Relaxed point defects in Ge2SnPbCs4 (I-4)

Each is one defect in a periodic cell, named by the atoms that it adds and removes. Nearby atoms may have rearranged, and its site needn't be the most stable one. Unless it was free, the lattice is the bulk crystal's, which may come from another functional.

Cs in place of one Pb atom (Cs33Ge16Pb7Sn8, charge +1, atomic moments summing to 0.6 μB), relaxed in r2SCAN+rVV10:
64
Lattice="-11.7456 0 0 0 -11.7456 0 0 0 19.2329" pbc="T T T"
Cs -10.488 -7.382 0.121
Cs -1.255 -4.359 0.126
Ge -0.688 -10.647 0.938
Ge -11.053 -1.085 0.928
Sn -6.593 -7.142 1.069
Sn -5.148 -4.581 1.072
Cs -2.751 -7.544 2.32
Cs -9.009 -4.184 2.32
Cs -9.002 -10.05 2.461
Cs -2.745 -1.684 2.481
Pb -5.164 -10.368 3.708
Pb -6.574 -1.348 3.686
Ge -11.087 -6.988 3.888
Ge -0.72 -4.801 3.9
Cs -1.236 -10.223 4.723
Cs -10.537 -1.53 4.706
Cs -7.433 -7.082 4.872
Cs -4.366 -4.67 4.88
Ge -10.633 -5.186 5.639
Ge -1.072 -6.557 5.747
Pb -7.248 -11.019 5.885
Pb -4.523 -0.703 5.912
Cs -4.208 -8.585 7.111
Cs -7.539 -3.09 7.11
Cs -1.705 -3.139 7.243
Cs -10.117 -8.691 7.252
Sn -1.292 -11.106 8.615
Sn -10.477 -0.806 8.584
Ge -7.029 -6.584 8.717
Ge -4.897 -5.149 8.773
Cs -10.283 -4.818 9.178
Cs -1.627 -7.195 9.545
Cs -7.082 -10.183 9.606
Cs -4.587 -1.513 9.669
Ge -5.264 -6.966 10.545
Ge -6.728 -4.826 10.571
Sn -11.01 -10.544 10.694
Sn -0.723 -1.359 10.709
Cs -8.241 -1.473 11.652
Cs -3.171 -10.083 11.918
Cs -8.598 -7.719 12.122
Cs -3.331 -4.195 12.115
Cs -10.747 -3.834 12.905
Pb -0.748 -7.205 13.333
Ge -6.562 -10.65 13.534
Ge -5.162 -1.082 13.558
Cs -4.596 -7.49 14.381
Cs -6.931 -4.384 14.472
Cs -10.248 -10.491 14.562
Cs -1.655 -0.985 14.64
Ge -7.073 -0.753 15.242
Ge -4.9 -11.094 15.422
Pb -10.455 -6.604 15.514
Pb -1.411 -5.138 15.52
Cs -7.58 -8.962 16.935
Cs -1.7 -8.966 16.867
Cs -10.084 -2.729 16.917
Cs -4.181 -2.729 16.992
Sn -4.602 -6.566 18.17
Sn -7.167 -5.12 18.227
Ge -10.667 -11.044 18.351
Ge -1.103 -0.677 18.368
Cs -7.365 -1.194 19.135
Cs -4.353 -10.466 19.185

Cs in place of one Pb atom (Cs33Ge16Pb7Sn8, charge +3), relaxed in r2SCAN+rVV10:
64
Lattice="-11.7456 0 0 0 -11.7456 0 0 0 19.2329" pbc="T T T"
Cs -4.375 -10.502 0.033
Cs -10.42 -7.392 0.216
Cs -1.174 -4.316 0.206
Ge -0.676 -10.626 0.923
Ge -11.043 -1.049 0.925
Sn -6.413 -7.125 0.996
Sn -5.073 -4.561 0.987
Cs -2.672 -7.54 2.291
Cs -8.957 -4.157 2.312
Cs -8.975 -10.07 2.494
Cs -2.713 -1.663 2.508
Pb -6.536 -1.342 3.648
Pb -5.151 -10.348 3.718
Ge -11.044 -6.981 3.874
Ge -0.681 -4.793 3.89
Cs -1.237 -10.213 4.747
Cs -10.518 -1.516 4.728
Cs -4.329 -4.673 4.844
Cs -7.392 -7.087 4.866
Ge -10.575 -5.17 5.605
Ge -1.011 -6.537 5.752
Pb -7.227 -11.042 5.879
Pb -4.501 -0.704 5.89
Cs -4.2 -8.577 7.105
Cs -7.502 -3.089 7.086
Cs -10.101 -8.705 7.234
Cs -1.687 -3.135 7.236
Sn -1.294 -11.112 8.629
Sn -10.481 -0.8 8.604
Ge -7.022 -6.601 8.72
Ge -4.91 -5.15 8.796
Cs -10.255 -4.813 9.103
Cs -7.077 -10.193 9.568
Cs -1.624 -7.187 9.563
Cs -4.582 -1.502 9.61
Ge -5.265 -6.991 10.55
Ge -6.748 -4.864 10.599
Sn -11.001 -10.531 10.699
Sn -0.724 -1.342 10.749
Cs -8.218 -1.498 11.605
Cs -3.194 -10.119 11.886
Cs -8.589 -7.748 12.13
Cs -3.42 -4.163 12.095
Cs -10.815 -3.802 12.913
Ge -6.599 -10.668 13.526
Pb -0.848 -7.269 13.538
Ge -5.177 -1.077 13.561
Cs -4.749 -7.544 14.265
Cs -10.24 -10.575 14.536
Cs -6.877 -4.327 14.453
Cs -1.716 -0.992 14.637
Ge -7.097 -0.766 15.235
Ge -4.942 -11.086 15.426
Pb -1.649 -5.179 15.621
Pb -10.696 -6.614 15.695
Cs -1.872 -9.16 16.909
Cs -7.592 -8.988 16.943
Cs -10.073 -2.7 16.965
Cs -4.212 -2.59 17.046
Sn -4.538 -6.5 17.958
Sn -7.112 -5.1 18.168
Ge -10.673 -11.01 18.318
Ge -1.086 -0.678 18.36
Cs -7.374 -1.169 19.133

Cs in place of one Pb atom (Cs33Ge16Pb7Sn8, charge -1), relaxed in r2SCAN+rVV10:
64
Lattice="-11.7456 0 0 0 -11.7456 0 0 0 19.2329" pbc="T T T"
Cs -10.496 -7.413 0.059
Cs -1.255 -4.401 0.063
Ge -0.673 -10.679 0.973
Ge -11.059 -1.141 0.958
Sn -6.635 -7.156 1.089
Sn -5.13 -4.613 1.085
Cs -2.752 -7.578 2.301
Cs -9.012 -4.217 2.302
Cs -8.995 -10.051 2.432
Cs -2.756 -1.728 2.44
Pb -5.157 -10.392 3.693
Pb -6.59 -1.359 3.698
Ge -11.094 -7.008 3.909
Ge -0.729 -4.826 3.909
Cs -1.228 -10.246 4.731
Cs -10.533 -1.556 4.696
Cs -7.444 -7.098 4.871
Cs -4.374 -4.68 4.872
Ge -10.655 -5.205 5.668
Ge -1.095 -6.581 5.759
Pb -7.236 -11.006 5.893
Pb -4.525 -0.721 5.919
Cs -4.195 -8.595 7.131
Cs -7.552 -3.091 7.136
Cs -10.111 -8.677 7.299
Cs -1.712 -3.148 7.261
Sn -1.28 -11.103 8.612
Sn -10.457 -0.785 8.558
Ge -7.028 -6.561 8.694
Ge -4.867 -5.154 8.734
Cs -10.287 -4.786 9.277
Cs -1.609 -7.205 9.551
Cs -7.078 -10.162 9.666
Cs -4.572 -1.519 9.724
Ge -5.262 -6.948 10.522
Ge -6.69 -4.793 10.535
Sn -11.02 -10.559 10.715
Sn -0.697 -1.396 10.672
Cs -8.287 -1.474 11.717
Cs -3.165 -10.075 11.908
Cs -8.635 -7.659 12.145
Cs -3.236 -4.229 12.141
Cs -10.74 -3.877 13.01
Pb -0.7 -7.181 13.226
Ge -6.54 -10.643 13.53
Ge -5.148 -1.087 13.546
Cs -4.503 -7.458 14.411
Cs -6.961 -4.407 14.421
Cs -10.264 -10.43 14.624
Cs -1.602 -0.946 14.619
Ge -7.047 -0.743 15.244
Ge -4.855 -11.09 15.401
Pb -10.398 -6.65 15.534
Pb -1.393 -5.153 15.56
Cs -1.647 -8.882 16.803
Cs -7.573 -8.912 16.875
Cs -10.07 -2.784 16.851
Cs -4.121 -2.812 16.898
Sn -4.578 -6.603 18.196
Sn -7.13 -5.139 18.214
Ge -10.654 -11.093 18.386
Ge -1.098 -0.698 18.391
Cs -4.33 -10.461 19.102
Cs -7.341 -1.224 19.101

Cs in place of one Pb atom (Cs33Ge16Pb7Sn8, charge +2, atomic moments summing to 0.3 μB), relaxed in r2SCAN+rVV10:
64
Lattice="-11.7456 0 0 0 -11.7456 0 0 0 19.2329" pbc="T T T"
Cs -4.359 -10.464 -0.001
Cs -10.461 -7.405 0.198
Cs -1.191 -4.339 0.164
Ge -0.685 -10.643 0.929
Ge -11.037 -1.064 0.918
Sn -6.496 -7.141 1.019
Sn -5.105 -4.576 1.029
Cs -2.7 -7.537 2.307
Cs -8.967 -4.173 2.314
Cs -8.974 -10.067 2.481
Cs -2.719 -1.671 2.488
Pb -5.142 -10.354 3.723
Pb -6.541 -1.341 3.671
Ge -11.051 -6.986 3.89
Ge -0.688 -4.799 3.896
Cs -1.22 -10.217 4.745
Cs -10.521 -1.52 4.713
Cs -7.397 -7.079 4.862
Cs -4.33 -4.673 4.858
Ge -10.589 -5.17 5.619
Ge -1.023 -6.546 5.758
Pb -7.225 -11.033 5.889
Pb -4.496 -0.706 5.904
Cs -4.206 -8.587 7.119
Cs -7.517 -3.089 7.096
Cs -10.097 -8.699 7.244
Cs -1.688 -3.141 7.238
Sn -1.295 -11.119 8.633
Sn -10.476 -0.804 8.601
Ge -7.042 -6.604 8.722
Ge -4.92 -5.161 8.788
Cs -10.274 -4.821 9.109
Cs -1.634 -7.205 9.542
Cs -7.085 -10.196 9.601
Cs -4.591 -1.512 9.636
Ge -5.28 -6.992 10.549
Ge -6.756 -4.856 10.59
Sn -11.01 -10.539 10.702
Sn -0.719 -1.362 10.738
Cs -8.238 -1.48 11.64
Cs -3.192 -10.114 11.905
Cs -8.618 -7.721 12.145
Cs -3.395 -4.187 12.089
Cs -10.74 -3.913 12.844
Pb -0.844 -7.221 13.394
Ge -6.597 -10.652 13.529
Ge -5.19 -1.076 13.56
Cs -4.696 -7.515 14.316
Cs -6.908 -4.349 14.478
Cs -10.273 -10.495 14.559
Cs -1.703 -1.035 14.637
Ge -7.102 -0.747 15.244
Ge -4.936 -11.082 15.422
Pb -1.518 -5.158 15.536
Pb -10.604 -6.517 15.665
Cs -1.768 -9.087 16.857
Cs -7.611 -8.95 16.927
Cs -10.055 -2.685 16.933
Cs -4.213 -2.641 17.045
Sn -4.557 -6.521 18.063
Sn -7.144 -5.111 18.203
Ge -10.668 -11.024 18.334
Ge -1.09 -0.681 18.36
Cs -7.361 -1.168 19.143

Cs in place of one Pb atom (Cs33Ge16Pb7Sn8, charge -2, atomic moments summing to 0.2 μB), relaxed in r2SCAN+rVV10:
64
Lattice="-11.7456 0 0 0 -11.7456 0 0 0 19.2329" pbc="T T T"
Cs -10.496 -7.411 0.082
Cs -1.252 -4.384 0.052
Ge -0.673 -10.675 0.971
Ge -11.058 -1.139 0.957
Sn -6.639 -7.147 1.093
Sn -5.13 -4.599 1.084
Cs -2.757 -7.571 2.307
Cs -9.022 -4.204 2.295
Cs -9.009 -10.038 2.46
Cs -2.757 -1.728 2.453
Pb -5.163 -10.382 3.698
Pb -6.606 -1.355 3.709
Ge -11.11 -7.002 3.88
Ge -0.742 -4.809 3.881
Cs -1.233 -10.231 4.73
Cs -10.55 -1.552 4.727
Cs -7.456 -7.099 4.882
Cs -4.379 -4.664 4.895
Ge -10.66 -5.193 5.631
Ge -1.102 -6.56 5.736
Pb -7.247 -11.004 5.905
Pb -4.522 -0.718 5.913
Cs -4.201 -8.604 7.165
Cs -7.567 -3.067 7.169
Cs -10.118 -8.713 7.262
Cs -1.719 -3.109 7.254
Sn -1.288 -11.092 8.634
Sn -10.469 -0.791 8.604
Ge -7.051 -6.555 8.68
Ge -4.863 -5.139 8.736
Cs -10.326 -4.811 9.204
Cs -1.611 -7.172 9.557
Cs -7.142 -10.14 9.691
Cs -4.558 -1.541 9.728
Ge -5.282 -6.946 10.504
Ge -6.709 -4.788 10.518
Sn -11.01 -10.476 10.697
Sn -0.725 -1.384 10.706
Cs -8.319 -1.457 11.728
Cs -3.169 -10.063 11.904
Cs -8.648 -7.637 12.15
Cs -3.265 -4.219 12.153
Cs -10.798 -3.954 12.926
Pb -0.738 -7.236 13.277
Ge -6.553 -10.632 13.552
Ge -5.155 -1.07 13.563
Cs -4.534 -7.433 14.407
Cs -6.997 -4.372 14.397
Cs -10.26 -10.418 14.612
Cs -1.602 -0.919 14.611
Ge -7.048 -0.734 15.267
Ge -4.856 -11.071 15.415
Pb -10.417 -6.629 15.556
Pb -1.411 -5.141 15.552
Cs -1.659 -8.871 16.826
Cs -10.067 -2.773 16.818
Cs -7.587 -8.908 16.887
Cs -4.12 -2.8 16.886
Sn -4.568 -6.599 18.203
Sn -7.127 -5.135 18.205
Ge -10.646 -11.086 18.389
Ge -1.094 -0.692 18.387
Cs -4.336 -10.457 19.113
Cs -7.347 -1.228 19.105

Cs in place of one Sn atom (Cs33Ge16Pb8Sn7, charge +1, atomic moments summing to 0.6 μB), loosely relaxed in r2SCAN+rVV10:
64
Lattice="-11.7456 0 0 0 -11.7456 0 0 0 19.2329" pbc="T T T"
Cs -10.488 -7.407 0.129
Cs -1.254 -4.375 0.095
Ge -0.718 -10.693 0.909
Ge -11.08 -1.131 0.915
Sn -5.149 -4.579 1.037
Sn -6.568 -7.155 1.053
Cs -2.731 -7.568 2.3
Cs -8.995 -4.202 2.315
Cs -8.995 -10.069 2.465
Cs -2.746 -1.696 2.458
Pb -5.145 -10.395 3.679
Pb -6.575 -1.365 3.686
Ge -11.044 -6.984 3.873
Ge -0.674 -4.797 3.852
Cs -1.215 -10.244 4.705
Cs -10.521 -1.547 4.701
Cs -4.336 -4.648 4.823
Cs -7.374 -7.055 4.867
Ge -1.099 -6.568 5.655
Ge -10.66 -5.196 5.677
Pb -7.238 -11.013 5.859
Pb -4.512 -0.699 5.926
Cs -10.09 -8.613 7.142
Cs -4.159 -8.608 7.057
Cs -7.59 -3.101 7.122
Cs -1.697 -3.13 7.178
Sn -10.536 -0.759 8.547
Sn -1.33 -11.039 8.562
Ge -4.873 -5.225 8.607
Ge -7.049 -6.627 8.779
Cs -1.635 -6.917 9.37
Cs -10.251 -4.604 9.444
Cs -6.918 -10.251 9.584
Cs -4.559 -1.613 9.683
Ge -5.147 -6.957 10.475
Ge -6.546 -4.78 10.49
Sn -0.744 -1.295 10.628
Cs -10.645 -9.753 11.166
Cs -3.318 -10.077 11.898
Cs -8.581 -1.846 11.877
Cs -3.151 -4.215 12.077
Cs -8.231 -7.33 12.363
Pb -0.722 -7.314 13.275
Pb -11.01 -4.598 13.292
Ge -6.736 -10.705 13.473
Ge -5.263 -1.093 13.49
Cs -4.614 -7.403 14.393
Cs -7.025 -4.305 14.447
Cs -1.641 -1.295 14.448
Cs -10.274 -10.749 14.883
Ge -4.89 -11.022 15.254
Ge -7.017 -0.718 15.328
Pb -10.406 -6.679 15.513
Pb -1.367 -5.234 15.469
Cs -1.705 -9.026 16.81
Cs -10.089 -2.831 16.804
Cs -7.522 -8.962 16.941
Cs -4.199 -2.709 16.949
Sn -4.581 -6.587 18.174
Sn -7.155 -5.153 18.189
Ge -1.056 -0.691 18.275
Ge -10.619 -11.065 18.411
Cs -4.369 -10.511 19.137
Cs -7.414 -1.252 19.143

Cs in place of one Sn atom (Cs33Ge16Pb8Sn7, charge +3), loosely relaxed in r2SCAN+rVV10:
64
Lattice="-11.7456 0 0 0 -11.7456 0 0 0 19.2329" pbc="T T T"
Cs -10.47 -7.374 0.106
Cs -1.231 -4.356 0.075
Ge -0.686 -10.669 0.928
Sn -5.135 -4.541 1.032
Ge -11.033 -1.103 0.95
Sn -6.518 -7.137 1.11
Cs -2.697 -7.52 2.261
Cs -8.959 -4.199 2.306
Cs -8.965 -10.013 2.487
Cs -2.659 -1.687 2.481
Pb -6.396 -1.305 3.736
Pb -5.073 -10.361 3.789
Ge -11.034 -6.925 3.88
Ge -0.671 -4.755 3.878
Cs -1.162 -10.184 4.603
Cs -10.471 -1.538 4.627
Cs -4.359 -4.666 4.736
Cs -7.392 -7.011 4.891
Ge -1.091 -6.558 5.659
Ge -10.675 -5.148 5.717
Pb -7.189 -10.974 5.929
Pb -4.493 -0.674 6.195
Cs -4.188 -8.448 7.02
Cs -10.104 -8.586 7.089
Cs -7.622 -3.115 7.118
Cs -1.866 -3.301 7.156
Sn -1.579 -11.049 8.416
Sn -10.801 -0.781 8.392
Ge -4.934 -5.198 8.598
Ge -7.088 -6.625 8.799
Cs -1.693 -6.902 9.373
Cs -10.251 -4.668 9.489
Cs -6.824 -10.173 9.625
Cs -4.706 -1.662 9.824
Sn -0.88 -1.3 10.449
Ge -5.164 -6.929 10.472
Ge -6.588 -4.779 10.505
Cs -10.714 -9.712 11.11
Cs -3.382 -10.037 11.942
Cs -8.577 -1.851 11.893
Cs -3.158 -4.24 12.124
Cs -8.208 -7.345 12.415
Pb -0.718 -7.29 13.238
Pb -10.994 -4.575 13.299
Ge -6.748 -10.722 13.46
Ge -5.265 -1.105 13.509
Cs -4.605 -7.387 14.452
Cs -7.02 -4.303 14.502
Cs -1.64 -1.268 14.452
Cs -10.254 -10.72 14.953
Ge -4.908 -11.011 15.255
Ge -7.02 -0.716 15.338
Pb -10.409 -6.663 15.502
Pb -1.362 -5.232 15.467
Cs -1.691 -9.012 16.831
Cs -10.076 -2.826 16.824
Cs -7.492 -8.95 16.979
Cs -4.186 -2.684 16.966
Sn -4.564 -6.565 18.199
Sn -7.15 -5.171 18.22
Ge -0.997 -0.672 18.296
Ge -10.572 -11.034 18.452
Cs -7.382 -1.242 19.149
Cs -4.344 -10.513 19.179

Cs in place of one Sn atom (Cs33Ge16Pb8Sn7, charge -1), loosely relaxed in r2SCAN+rVV10:
64
Lattice="-11.7456 0 0 0 -11.7456 0 0 0 19.2329" pbc="T T T"
Cs -10.496 -7.42 0.136
Cs -1.258 -4.383 0.1
Ge -0.731 -10.698 0.889
Ge -11.106 -1.141 0.887
Sn -6.596 -7.157 1.04
Sn -5.15 -4.596 1.045
Cs -2.748 -7.591 2.335
Cs -8.995 -4.192 2.349
Cs -9.014 -10.099 2.475
Cs -2.766 -1.712 2.471
Pb -5.134 -10.418 3.66
Pb -6.649 -1.364 3.659
Ge -0.665 -4.815 3.831
Ge -11.058 -7.027 3.85
Cs -1.225 -10.271 4.764
Cs -10.542 -1.561 4.783
Cs -7.356 -7.075 4.906
Cs -4.319 -4.628 4.904
Ge -1.099 -6.573 5.646
Ge -10.648 -5.234 5.651
Pb -7.212 -11.017 5.867
Pb -4.498 -0.725 5.902
Cs -10.092 -8.677 7.204
Cs -4.097 -8.69 7.158
Cs -7.591 -3.046 7.18
Cs -1.649 -3.038 7.26
Sn -1.334 -11.082 8.509
Ge -4.846 -5.226 8.625
Sn -10.471 -0.773 8.557
Ge -7.04 -6.624 8.784
Cs -1.594 -6.866 9.391
Cs -10.278 -4.55 9.394
Cs -6.96 -10.288 9.614
Cs -4.475 -1.585 9.665
Ge -5.145 -6.959 10.49
Ge -6.536 -4.773 10.493
Sn -0.692 -1.235 10.752
Cs -10.684 -9.723 11.018
Cs -8.626 -1.794 11.844
Cs -3.245 -10.108 11.85
Cs -3.158 -4.197 12.104
Cs -8.293 -7.33 12.302
Pb -0.705 -7.33 13.318
Pb -11.041 -4.588 13.272
Ge -6.708 -10.674 13.509
Ge -5.261 -1.071 13.503
Cs -4.61 -7.409 14.342
Cs -7.03 -4.283 14.378
Cs -1.627 -1.293 14.441
Cs -10.286 -10.709 14.744
Ge -4.868 -11.024 15.286
Ge -7.02 -0.698 15.342
Pb -10.389 -6.651 15.535
Pb -1.361 -5.217 15.488
Cs -1.714 -9.029 16.782
Cs -10.092 -2.805 16.761
Cs -7.549 -8.973 16.916
Cs -4.199 -2.717 16.92
Sn -4.591 -6.601 18.169
Sn -7.154 -5.141 18.176
Ge -1.102 -0.698 18.266
Ge -10.652 -11.084 18.364
Cs -4.383 -10.508 19.135
Cs -7.433 -1.26 19.144

Cs in place of one Sn atom (Cs33Ge16Pb8Sn7, charge +2, atomic moments summing to 0.3 μB), loosely relaxed in r2SCAN+rVV10:
64
Lattice="-11.7456 0 0 0 -11.7456 0 0 0 19.2329" pbc="T T T"
Cs -10.472 -7.381 0.127
Cs -1.232 -4.353 0.081
Ge -0.683 -10.672 0.923
Ge -11.037 -1.106 0.933
Sn -5.129 -4.546 1.032
Sn -6.532 -7.128 1.09
Cs -2.705 -7.533 2.284
Cs -8.969 -4.198 2.312
Cs -8.958 -10.027 2.481
Cs -2.684 -1.68 2.473
Pb -5.085 -10.378 3.748
Pb -6.472 -1.33 3.732
Ge -11.031 -6.948 3.884
Ge -0.672 -4.776 3.863
Cs -10.497 -1.55 4.645
Cs -1.159 -10.207 4.65
Cs -4.339 -4.638 4.782
Cs -7.379 -7.013 4.883
Ge -1.094 -6.558 5.659
Ge -10.667 -5.166 5.699
Pb -7.204 -10.987 5.901
Pb -4.475 -0.668 6.071
Cs -4.19 -8.504 7.027
Cs -10.082 -8.572 7.127
Cs -7.627 -3.08 7.133
Cs -1.769 -3.225 7.188
Sn -10.692 -0.675 8.418
Sn -1.46 -11.058 8.51
Ge -4.927 -5.197 8.61
Ge -7.092 -6.611 8.795
Cs -1.686 -6.931 9.375
Cs -10.286 -4.591 9.458
Cs -6.896 -10.201 9.604
Cs -4.678 -1.628 9.768
Ge -5.179 -6.932 10.481
Ge -6.592 -4.768 10.506
Sn -0.862 -1.278 10.568
Cs -10.666 -9.797 11.2
Cs -3.374 -10.057 11.934
Cs -8.612 -1.828 11.876
Cs -3.169 -4.233 12.102
Cs -8.238 -7.337 12.387
Pb -0.724 -7.307 13.254
Pb -11.01 -4.587 13.293
Ge -6.754 -10.715 13.47
Ge -5.279 -1.104 13.508
Cs -4.621 -7.394 14.429
Cs -7.032 -4.303 14.465
Cs -1.642 -1.287 14.456
Cs -10.269 -10.722 14.94
Ge -4.914 -11.02 15.262
Ge -7.035 -0.719 15.338
Pb -10.41 -6.668 15.506
Pb -1.37 -5.234 15.462
Cs -1.696 -9.016 16.825
Cs -10.072 -2.821 16.816
Cs -4.192 -2.697 16.95
Cs -7.504 -8.951 16.974
Sn -4.562 -6.57 18.193
Sn -7.141 -5.153 18.203
Ge -1.007 -0.67 18.287
Ge -10.577 -11.036 18.435
Cs -4.336 -10.501 19.171
Cs -7.381 -1.239 19.151

Cs in place of one Sn atom (Cs33Ge16Pb8Sn7, charge -2, atomic moments summing to 0.2 μB), loosely relaxed in r2SCAN+rVV10:
64
Lattice="-11.7456 0 0 0 -11.7456 0 0 0 19.2329" pbc="T T T"
Cs -10.499 -7.402 0.118
Cs -1.265 -4.367 0.09
Ge -0.731 -10.681 0.934
Ge -11.111 -1.134 0.919
Sn -6.602 -7.165 1.039
Sn -5.152 -4.602 1.059
Cs -2.737 -7.592 2.327
Cs -8.988 -4.174 2.345
Cs -9.024 -10.083 2.491
Cs -2.778 -1.706 2.474
Pb -5.13 -10.392 3.675
Pb -6.651 -1.346 3.68
Ge -0.658 -4.801 3.842
Ge -11.05 -7.015 3.858
Cs -1.224 -10.252 4.775
Cs -10.541 -1.552 4.779
Cs -7.364 -7.072 4.908
Cs -4.324 -4.623 4.912
Ge -1.093 -6.562 5.653
Ge -10.637 -5.221 5.659
Pb -7.201 -10.996 5.891
Pb -4.479 -0.699 5.914
Cs -10.097 -8.665 7.245
Cs -4.087 -8.664 7.184
Cs -7.596 -3.026 7.193
Cs -1.661 -3.041 7.247
Sn -1.344 -11.086 8.506
Sn -10.485 -0.779 8.546
Ge -4.835 -5.192 8.639
Ge -7.028 -6.598 8.769
Cs -1.593 -6.814 9.414
Cs -10.26 -4.544 9.417
Cs -6.988 -10.238 9.65
Cs -4.49 -1.55 9.68
Ge -5.15 -6.939 10.49
Ge -6.543 -4.755 10.494
Sn -0.721 -1.305 10.708
Cs -10.75 -9.807 11.093
Cs -3.259 -10.095 11.848
Cs -8.599 -1.763 11.834
Cs -3.16 -4.168 12.124
Cs -8.331 -7.309 12.293
Pb -0.712 -7.307 13.292
Pb -11.004 -4.456 13.315
Ge -6.723 -10.655 13.538
Ge -5.269 -1.05 13.525
Cs -4.582 -7.417 14.332
Cs -7.098 -4.26 14.376
Cs -1.637 -1.234 14.463
Cs -10.314 -10.736 14.806
Ge -4.858 -10.996 15.294
Ge -7.035 -0.688 15.358
Pb -10.385 -6.622 15.503
Pb -1.356 -5.179 15.46
Cs -1.705 -8.967 16.787
Cs -10.086 -2.809 16.809
Cs -7.565 -8.956 16.893
Cs -4.215 -2.727 16.897
Sn -4.59 -6.599 18.178
Sn -7.161 -5.141 18.185
Ge -1.111 -0.677 18.307
Ge -10.659 -11.071 18.401
Cs -4.368 -10.488 19.12
Cs -7.436 -1.248 19.152

Cs in place of one Ge atom (Cs33Ge15Pb8Sn8, charge +1, atomic moments summing to 0.6 μB), relaxed in r2SCAN+rVV10:
64
Lattice="-11.7456 0 0 0 -11.7456 0 0 0 19.2329" pbc="T T T"
Cs -1.336 -4.297 0.13
Ge -11.038 -1.067 0.867
Ge -0.56 -10.549 0.97
Sn -5.21 -4.572 1.043
Sn -6.753 -7.083 1.113
Cs -8.515 -10.44 1.939
Cs -8.985 -4.032 2.291
Cs -2.945 -7.54 2.36
Cs -2.735 -1.624 2.493
Cs -10.608 -7.86 3.36
Pb -6.537 -1.376 3.709
Pb -5.143 -10.372 3.76
Ge -0.671 -4.807 3.919
Cs -10.557 -1.56 4.764
Cs -1.41 -10.363 4.918
Cs -4.232 -4.526 4.901
Cs -7.199 -6.972 5.109
Ge -1.124 -6.526 5.713
Ge -10.706 -5.194 5.725
Pb -7.401 -10.947 5.769
Pb -4.675 -0.64 6.047
Cs -4.176 -8.604 7.246
Cs -7.604 -3.121 7.18
Cs -1.723 -3.079 7.38
Cs -10.071 -8.63 7.453
Sn -10.493 -0.716 8.598
Sn -1.31 -11.014 8.654
Ge -4.824 -5.186 8.691
Ge -6.988 -6.59 8.772
Cs -1.532 -7.058 9.497
Cs -10.222 -4.621 9.507
Cs -7.086 -10.277 9.694
Cs -4.615 -1.561 9.811
Ge -5.167 -6.946 10.54
Ge -6.582 -4.784 10.534
Sn -11.036 -10.463 10.722
Sn -0.713 -1.289 10.727
Cs -3.143 -10.056 11.949
Cs -8.607 -1.678 11.926
Cs -8.598 -7.6 12.029
Cs -3.149 -4.202 12.122
Pb -11.102 -4.478 13.248
Pb -0.744 -7.225 13.263
Ge -6.543 -10.683 13.516
Ge -5.158 -1.115 13.531
Cs -4.68 -7.406 14.34
Cs -7.119 -4.352 14.299
Cs -10.194 -10.543 14.473
Cs -1.529 -1.178 14.523
Pb -10.317 -6.606 15.325
Ge -6.97 -0.724 15.301
Ge -4.787 -11.093 15.353
Pb -1.298 -5.196 15.562
Cs -1.743 -9.006 16.711
Cs -10.118 -2.743 16.731
Cs -7.514 -9.04 16.838
Cs -4.173 -2.823 16.831
Sn -4.686 -6.661 18.247
Sn -7.188 -5.147 18.151
Ge -10.677 -11.056 18.258
Ge -1.151 -0.587 18.409
Cs -10.516 -7.313 18.866
Cs -7.298 -1.367 18.93
Cs -4.332 -10.522 19.147

Cs in place of one Ge atom (Cs33Ge15Pb8Sn8, charge +3), relaxed in r2SCAN+rVV10:
64
Lattice="-11.7456 0 0 0 -11.7456 0 0 0 19.2329" pbc="T T T"
Cs -10.5 -7.262 0.109
Ge -0.715 -10.598 0.73
Sn -6.56 -7.141 1.011
Sn -5.159 -4.559 0.981
Cs -10.551 -1.997 1.542
Cs -2.768 -7.439 2.323
Cs -3.041 -1.657 2.409
Cs -8.926 -9.828 2.472
Cs -8.466 -4.584 2.881
Pb -6.788 -1.253 3.586
Pb -5.219 -10.339 3.681
Ge -0.527 -4.648 3.765
Ge -11.039 -6.933 3.9
Cs -1.304 -10.136 4.735
Cs -4.339 -4.652 4.873
Cs -7.304 -7.199 5.141
Cs -10.552 -1.46 5.306
Ge -1.157 -6.414 5.573
Ge -10.674 -5.176 5.733
Pb -4.647 -0.768 5.818
Pb -7.286 -10.997 5.892
Cs -4.181 -8.692 7.223
Cs -7.501 -3.151 7.229
Cs -10.147 -8.595 7.34
Cs -1.75 -3.145 7.348
Sn -1.212 -11.101 8.518
Ge -6.971 -6.591 8.738
Ge -4.792 -5.216 8.672
Sn -10.372 -0.721 8.788
Cs -1.523 -7.074 9.457
Cs -10.201 -4.646 9.52
Cs -7.15 -10.243 9.72
Cs -4.645 -1.513 9.709
Ge -5.15 -6.989 10.495
Ge -6.535 -4.814 10.534
Sn -0.734 -1.297 10.724
Sn -11.12 -10.426 10.75
Cs -3.144 -10.076 11.864
Cs -8.556 -1.701 11.949
Cs -3.155 -4.175 12.046
Cs -8.588 -7.572 12.056
Pb -0.673 -7.209 13.224
Pb -11.009 -4.526 13.247
Ge -6.532 -10.653 13.507
Ge -5.148 -1.065 13.521
Cs -4.688 -7.413 14.166
Cs -7.07 -4.376 14.321
Cs -10.188 -10.527 14.426
Cs -1.524 -1.164 14.433
Ge -6.982 -0.697 15.277
Ge -4.807 -11.068 15.394
Pb -1.346 -5.108 15.433
Pb -10.436 -6.626 15.543
Cs -1.925 -8.815 16.555
Cs -10.009 -2.749 16.562
Cs -4.211 -2.787 16.731
Cs -7.578 -8.948 16.829
Sn -4.768 -6.489 18.016
Ge -10.743 -10.996 18.249
Sn -7.328 -5.035 18.291
Ge -1.148 -0.566 18.28
Cs -7.133 -1.186 18.902
Cs -4.372 -10.274 19.12
Cs -1.526 -4.45 19.136
